Relaxed structures: Fm-3m LaBi(100) on Fm-3m TaN(100)

4 cells of LaBi(100) on 9 of TaN(100), with [01-1] along [011]; the film is strained by −0.7% and −0.7% in the plane and +0.4% along its normal. The learned potential PET-MAD placed the film on the substrate, for up to three pairs of terminations. DFT then relaxed up to 6 Å on each side of the interface, with the rest of the substrate held and the rest of the film rigid, and the same atoms of each slab alone.

The interface (16 Bi, 16 La, 54 N and 54 Ta atoms), relaxed in r2SCAN+rVV10:
140
Lattice="9.3095 0 0 0 9.3095 0 0 0 38.4" pbc="T T F"
N 2.826 3.003 7.122
N 5.929 3.003 7.122
N 9.032 3.003 7.122
N 2.826 6.106 7.122
N 5.929 6.106 7.122
N 9.032 6.106 7.122
N 2.826 9.209 7.122
N 5.929 9.209 7.122
N 9.032 9.209 7.122
Ta 1.272 1.448 7.483
Ta 4.376 1.448 7.483
Ta 7.479 1.448 7.483
Ta 1.272 4.551 7.483
Ta 4.376 4.551 7.483
Ta 7.479 4.551 7.483
Ta 1.272 7.654 7.483
Ta 4.376 7.654 7.483
Ta 7.479 7.654 7.483
Ta 2.865 3.025 9.409
Ta 5.969 3.025 9.409
Ta 9.072 3.025 9.409
Ta 2.865 6.128 9.409
Ta 5.969 6.128 9.409
Ta 9.072 6.128 9.409
Ta 2.865 9.231 9.409
Ta 5.969 9.231 9.409
Ta 9.072 9.231 9.409
N 1.314 1.476 9.66
N 4.418 1.476 9.66
N 7.521 1.476 9.66
N 1.314 4.58 9.66
N 4.418 4.58 9.66
N 7.521 4.58 9.66
N 1.314 7.683 9.66
N 4.418 7.683 9.66
N 7.521 7.683 9.66
N 2.802 3.011 11.663
N 5.905 3.011 11.663
N 9.009 3.011 11.663
N 2.802 6.114 11.663
N 5.905 6.114 11.663
N 9.009 6.114 11.663
N 2.802 9.217 11.663
N 5.905 9.217 11.663
N 9.009 9.217 11.663
Ta 1.259 1.462 11.875
Ta 4.362 1.462 11.875
Ta 7.465 1.462 11.875
Ta 1.259 4.565 11.875
Ta 4.362 4.565 11.875
Ta 7.465 4.565 11.875
Ta 1.259 7.668 11.875
Ta 4.362 7.668 11.875
Ta 7.465 7.668 11.875
Ta 3.109 0.186 13.832
Ta 6.196 0.188 13.844
Ta 9.278 0.189 13.831
Ta 3.114 3.267 13.846
Ta 9.273 3.271 13.845
Ta 3.12 6.345 13.83
Ta 6.198 6.347 13.845
Ta 9.276 6.348 13.838
Ta 6.199 3.267 13.856
N 1.532 7.915 14.048
N 1.533 1.727 14.123
N 1.535 4.802 14.121
N 4.649 7.918 14.12
N 7.73 7.92 14.121
N 4.642 1.716 14.213
N 7.725 1.718 14.222
N 4.646 4.796 14.219
N 7.726 4.8 14.216
N 3.027 0.104 16.096
N 9.211 0.111 16.091
N 3.039 6.278 16.088
N 9.193 6.276 16.088
N 6.14 0.119 16.171
N 3.036 3.211 16.176
N 6.149 3.227 16.164
N 9.229 3.212 16.159
N 6.138 6.314 16.162
Ta 1.445 7.811 16.213
Ta 1.458 1.645 16.339
Ta 1.461 4.744 16.343
Ta 4.577 7.856 16.336
Ta 7.674 7.863 16.345
Ta 4.607 1.681 16.474
Ta 7.666 1.69 16.497
Ta 4.608 4.745 16.488
Ta 7.665 4.748 16.506
Ta 3.051 0.147 18.246
Ta 0.022 0.112 18.263
Ta 0.011 6.394 18.276
Ta 3.054 6.409 18.253
N 1.541 7.917 18.345
Ta 6.162 0.097 18.421
Ta 9.299 3.221 18.43
Ta 3.055 3.251 18.418
Ta 6.154 6.344 18.428
N 1.532 1.673 18.543
N 1.524 4.822 18.517
N 4.588 7.911 18.539
N 7.742 7.896 18.521
Ta 6.161 3.221 18.581
N 4.573 1.643 18.817
N 7.764 1.619 18.816
N 4.556 4.837 18.816
N 7.774 4.833 18.803
Bi 1.447 3.202 21.336
Bi 1.399 7.825 21.252
Bi 6.107 7.848 21.333
La 8.361 0.935 21.45
La 8.355 5.447 21.439
La 3.82 0.914 21.474
La 3.825 5.47 21.466
Bi 6.086 3.193 21.585
Bi 3.751 0.853 24.736
Bi 8.417 0.857 24.737
Bi 3.754 5.521 24.738
Bi 8.415 5.517 24.738
La 1.423 7.839 24.743
La 1.427 3.19 24.758
La 6.088 3.188 24.797
La 6.09 7.841 24.758
Bi 1.427 3.186 28.036
Bi 6.082 3.186 28.036
Bi 1.427 7.84 28.036
Bi 6.082 7.84 28.036
La 3.759 0.861 28.086
La 8.413 0.861 28.086
La 3.759 5.515 28.086
La 8.413 5.515 28.086
La 1.43 3.195 31.252
La 6.084 3.195 31.252
La 1.43 7.85 31.252
La 6.084 7.85 31.252
Bi 3.756 0.864 31.381
Bi 8.411 0.864 31.381
Bi 3.756 5.519 31.381
Bi 8.411 5.519 31.381

The strained slab of Fm-3m LaBi(100) alone (16 Bi and 16 La atoms), relaxed in r2SCAN+rVV10:
32
Lattice="9.3095 0 0 0 9.3095 0 0 0 23.04" pbc="T T F"
Bi 1.243 3.08 6.493
Bi 5.898 3.08 6.493
Bi 1.243 7.735 6.493
Bi 5.898 7.735 6.493
La 3.571 0.752 6.651
La 8.226 0.752 6.651
La 3.571 5.407 6.651
La 8.226 5.407 6.651
La 1.245 3.077 9.84
La 5.9 3.077 9.84
La 1.245 7.732 9.84
La 5.9 7.732 9.84
Bi 3.572 0.75 9.898
Bi 8.227 0.75 9.898
Bi 3.572 5.404 9.898
Bi 8.227 5.404 9.898
La 3.576 0.746 13.214
La 8.23 0.746 13.214
Bi 1.244 3.071 13.165
Bi 5.899 3.071 13.165
La 3.576 5.401 13.214
La 8.23 5.401 13.214
Bi 1.244 7.726 13.165
Bi 5.899 7.726 13.165
La 1.247 3.081 16.38
La 5.902 3.081 16.38
La 1.247 7.735 16.38
La 5.902 7.735 16.38
Bi 3.573 0.75 16.51
Bi 8.228 0.75 16.51
Bi 3.573 5.404 16.51
Bi 8.228 5.404 16.51
